Relaxed structures from a DFT study of one Mg atom on free-standing graphene with a single C vacancy whose 3 rim atoms are replaced by N

They can include metastable forms and reference structures, such as a clean host or a free molecule. Learned potentials proposed many of the starting structures, and made any amorphous part.

A slab (C68MgN3, net moment 0.8 μB), relaxed in r2SCAN+rVV10:
72
Lattice="14.7285 0 0 -7.3642 12.7552 0 0 0 14" pbc="T T F"
C -2.458 5.67 6.147
C -0.001 5.677 6.136
C 2.456 5.67 6.147
C -1.231 6.379 6.113
C 1.228 6.379 6.113
C -3.683 7.793 6.147
C -1.229 7.795 6.087
C 1.227 7.795 6.087
C 3.681 7.792 6.147
C -2.456 8.501 6.113
C -0.001 8.504 6.077
C 2.453 8.501 6.113
C -2.449 9.917 6.136
C -0.001 9.921 6.087
C 2.447 9.917 6.136
C -1.227 10.631 6.113
C 1.224 10.631 6.113
C -1.227 12.048 6.147
C 1.224 12.048 6.147
C 4.913 0.001 6.212
C 7.363 0.003 6.155
C 9.813 0.001 6.212
C 7.363 1.419 6.192
C 6.129 2.126 6.218
C 8.596 2.126 6.218
C 6.135 3.543 6.225
C 8.591 3.543 6.224
C 4.905 4.247 6.218
C 9.821 4.246 6.218
C -0.001 4.267 6.224
C 2.457 4.256 6.212
C 7.363 4.252 6.22
C 12.269 4.256 6.212
C 4.909 5.668 6.192
C 7.363 5.67 6.225
C 9.817 5.668 6.192
C 3.683 6.377 6.155
C 6.138 6.383 6.218
C 8.587 6.383 6.218
C 11.043 6.377 6.155
C 4.906 8.499 6.212
C 9.819 8.499 6.212
C -3.671 10.622 6.224
C 3.668 10.622 6.224
C 4.898 1.416 6.254
C 9.828 1.416 6.253
C 3.654 2.111 6.326
C 11.072 2.11 6.326
C 3.675 3.535 6.254
C 11.051 3.534 6.253
C -1.23 3.562 6.272
C 1.227 3.563 6.272
C 6.14 7.805 6.254
C 8.586 7.805 6.254
C 7.363 8.535 6.326
C -4.895 9.91 6.272
C 4.892 9.91 6.272
C -3.666 12.038 6.272
C 3.664 12.038 6.272
C 2.419 1.398 6.463
C 12.307 1.398 6.464
C -1.194 2.162 6.469
C 1.191 2.162 6.469
C 7.363 9.96 6.463
C -6.09 10.642 6.47
C 6.087 10.641 6.47
C -4.897 12.707 6.47
C 4.894 12.707 6.47
N -0.001 1.556 6.677
N -6.018 11.977 6.679
N 6.015 11.977 6.678
Mg 14.726 0.002 7.923
